Relaxed structures: P63/m Si3N4(0001) on Fm-3m Mg2Ge(111)

1 cell of Si3N4(0001) on 3 of Mg2Ge(111), with [2-1-10] along [1-21]; the film is strained by +2.2% and +2.2% in the plane and −0.7% along its normal. The learned potential PET-MAD placed the film on the substrate, for up to three pairs of terminations. DFT then relaxed up to 6 Å on each side of the interface, with the rest of the substrate held and the rest of the film rigid, and the same atoms of each slab alone.

The interface (21 Ge, 42 Mg, 52 N and 39 Si atoms), relaxed in r2SCAN+rVV10:
154
Lattice="0 7.7679 0 -6.7272 -3.884 0 0 0 56" pbc="T T F"
Mg -2.243 -1.294 6.89
Mg -4.485 2.59 6.89
Mg -0.001 2.59 6.89
Ge -4.486 0 7.593
Ge -0.002 0 7.593
Ge -2.244 3.884 7.593
Mg -4.484 -2.589 8.592
Mg -6.726 1.295 8.592
Mg -2.242 1.295 8.592
Mg -4.484 0 10.39
Mg -6.726 3.884 10.39
Mg -2.241 3.884 10.39
Ge -4.485 -2.589 11.331
Ge -2.242 1.295 11.331
Ge 0 5.179 11.331
Mg -2.242 -1.295 12.23
Mg -4.485 2.589 12.23
Mg 0 2.589 12.23
Mg -4.485 -2.589 14.061
Mg -2.242 1.295 14.061
Mg 0 5.179 14.061
Ge -2.242 -1.295 14.977
Ge -4.485 2.589 14.977
Ge 0 2.589 14.977
Mg -4.485 0 15.892
Mg 0 0 15.892
Mg -2.242 3.884 15.892
Mg -2.242 -1.295 17.723
Mg -4.485 2.589 17.723
Mg 0 2.589 17.723
Ge -4.485 0 18.639
Ge 0 0 18.639
Ge -2.242 3.884 18.639
Mg -4.485 -2.589 19.554
Mg -2.242 1.295 19.554
Mg 0 5.179 19.554
Mg -4.485 0 21.385
Mg 0 0 21.385
Mg -2.242 3.884 21.385
Ge -4.485 -2.589 22.3
Ge -2.242 1.295 22.3
Ge 0 5.179 22.3
Mg -2.242 -1.295 23.216
Mg -4.485 2.589 23.216
Mg 0 2.589 23.216
Mg -4.485 -2.589 25.047
Mg -2.242 1.295 25.047
Mg 0 5.179 25.047
Ge -4.487 2.564 25.978
Ge -0.021 2.604 25.978
Ge -2.219 6.484 25.978
Mg -6.684 -3.848 26.847
Mg -4.475 -0.055 26.847
Mg -2.295 3.904 26.847
Mg -4.613 2.402 28.79
Mg -0.096 2.795 28.789
Mg -2.014 6.455 28.791
Mg -4.483 -2.589 29.344
Ge -4.392 -0.042 29.554
Ge -0.007 0.102 29.553
Ge -2.324 3.826 29.554
Mg -2.241 1.296 30.612
Mg -6.726 1.294 31.133
N -4.483 5.179 31.584
Si -5.133 -0.947 31.682
N -4.831 2.271 31.724
N -0.101 3.049 31.724
Si -5.581 3.795 31.682
Si -2.737 4.92 31.682
N -1.791 6.332 31.724
N -2.241 1.294 32.775
Si -1.535 -0.387 33.043
Si -4.051 1.524 33.043
Si -1.138 2.746 33.043
N -4.574 -0.145 33.14
N -6.555 3.878 33.14
N -2.322 4.034 33.14
Si -5.173 -0.978 34.543
N -4.512 2.329 34.536
N -0.21 2.743 34.536
Si -5.534 3.776 34.543
Si -2.743 4.97 34.543
N -4.483 5.178 34.526
N -2.001 6.579 34.536
N -2.241 1.295 35.916
Si -1.538 -0.324 35.969
N -4.71 -0.113 35.985
Si -3.994 1.495 35.969
Si -1.191 2.712 35.969
N -6.515 3.745 35.985
N -2.225 4.136 35.985
Si -5.181 -0.974 37.418
N -4.503 2.339 37.419
N -0.206 2.732 37.419
Si -5.533 3.768 37.418
Si -2.735 4.975 37.418
N -4.483 5.178 37.417
N -2.015 6.582 37.419
Si -1.543 -0.321 38.86
N -4.713 -0.109 38.859
N -2.242 1.294 38.861
Si -3.99 1.498 38.86
Si -1.191 2.707 38.86
N -6.518 3.74 38.859
N -2.219 4.137 38.859
Si -5.181 -0.974 40.3
N -4.503 2.339 40.301
N -0.206 2.732 40.301
Si -5.533 3.768 40.3
Si -2.735 4.975 40.3
N -4.483 5.178 40.299
N -2.015 6.582 40.301
Si -1.543 -0.321 41.742
N -4.713 -0.109 41.741
N -2.242 1.294 41.743
Si -3.99 1.498 41.742
Si -1.191 2.707 41.742
N -6.518 3.74 41.741
N -2.219 4.137 41.741
Si -5.181 -0.974 43.182
N -4.503 2.339 43.183
N -0.206 2.732 43.184
Si -5.533 3.768 43.182
Si -2.735 4.975 43.182
N -4.483 5.178 43.181
N -2.015 6.582 43.183
Si -1.541 -0.315 44.626
N -4.704 -0.119 44.613
N -2.241 1.294 44.624
Si -3.985 1.493 44.626
Si -1.198 2.706 44.626
N -6.512 3.752 44.614
N -2.235 4.134 44.614
Si -5.219 -0.969 46.027
Si -5.52 3.733 46.028
Si -2.714 5.005 46.027
N -4.485 -2.589 46.098
N -4.513 2.295 46.071
N -0.241 2.765 46.071
N -1.971 6.595 46.071
N -4.664 -0.168 47.494
N -2.241 1.294 47.547
N -6.493 3.815 47.495
N -2.298 4.124 47.494
Si -1.533 -0.303 47.59
Si -3.978 1.479 47.589
Si -1.213 2.708 47.589
Si -5.381 -1.151 48.688
Si -5.282 3.684 48.688
Si -2.788 5.234 48.691
N -2.031 -1.149 48.953
N -4.462 2.336 48.95
N -0.232 2.702 48.953
N -4.484 -2.588 49.134

The strained slab of P63/m Si3N4(0001) alone (52 N and 39 Si atoms), relaxed in r2SCAN+rVV10:
91
Lattice="0 7.7679 0 -6.7272 -3.884 0 0 0 30.72" pbc="T T F"
N -4.483 -2.589 6.5
N -2.034 -1.157 6.705
N -4.468 2.343 6.706
N -0.22 2.7 6.706
Si -5.364 -1.142 6.944
Si -5.295 3.693 6.944
Si -2.789 5.219 6.943
Si -1.533 -0.306 8.068
N -2.24 1.295 8.104
Si -3.981 1.483 8.068
Si -1.208 2.709 8.068
N -4.671 -0.161 8.158
N -6.492 3.803 8.157
N -2.286 4.128 8.157
N -4.483 -2.589 9.56
Si -5.215 -0.971 9.623
N -4.511 2.298 9.585
N -0.237 2.759 9.585
Si -5.518 3.736 9.623
Si -2.715 5.005 9.623
N -1.974 6.596 9.585
Si -1.541 -0.316 11.029
N -4.706 -0.117 11.043
N -2.24 1.295 11.037
Si -3.985 1.495 11.029
Si -1.196 2.706 11.03
N -6.512 3.75 11.043
N -2.23 4.136 11.043
Si -5.18 -0.974 12.478
N -4.502 2.339 12.479
N -0.206 2.732 12.479
Si -5.533 3.768 12.478
Si -2.734 4.975 12.478
N -4.482 5.179 12.477
N -2.014 6.582 12.479
Si -1.543 -0.321 13.92
N -4.712 -0.108 13.919
N -2.241 1.295 13.921
Si -3.99 1.498 13.92
Si -1.19 2.708 13.921
N -6.517 3.741 13.919
N -2.218 4.137 13.919
Si -5.18 -0.974 15.36
N -4.502 2.339 15.361
N -0.206 2.732 15.362
Si -5.533 3.768 15.36
Si -2.734 4.975 15.36
N -4.482 5.179 15.359
N -2.014 6.582 15.361
Si -1.543 -0.321 16.802
N -4.712 -0.108 16.801
N -2.241 1.295 16.803
Si -3.99 1.498 16.802
Si -1.19 2.708 16.803
N -6.517 3.741 16.801
N -2.218 4.137 16.801
Si -5.18 -0.974 18.242
N -4.502 2.339 18.243
N -0.206 2.732 18.244
Si -5.533 3.768 18.242
Si -2.734 4.975 18.242
N -4.482 5.179 18.241
N -2.014 6.582 18.243
Si -1.54 -0.314 19.686
N -4.703 -0.119 19.674
N -2.24 1.295 19.685
Si -3.984 1.493 19.686
Si -1.198 2.706 19.686
N -6.512 3.752 19.674
N -2.234 4.134 19.674
Si -5.218 -0.968 21.087
N -4.512 2.295 21.132
N -0.24 2.765 21.131
Si -5.519 3.733 21.088
Si -2.713 5.006 21.087
N -1.97 6.595 21.132
N -4.484 -2.588 21.158
Si -1.532 -0.303 22.65
N -4.663 -0.167 22.555
N -2.24 1.295 22.607
Si -3.977 1.479 22.65
Si -1.212 2.708 22.649
N -6.492 3.815 22.555
N -2.297 4.125 22.555
Si -5.381 -1.15 23.748
Si -5.282 3.684 23.748
Si -2.787 5.235 23.752
N -2.03 -1.149 24.014
N -4.462 2.336 24.011
N -0.231 2.702 24.013
N -4.483 -2.588 24.194
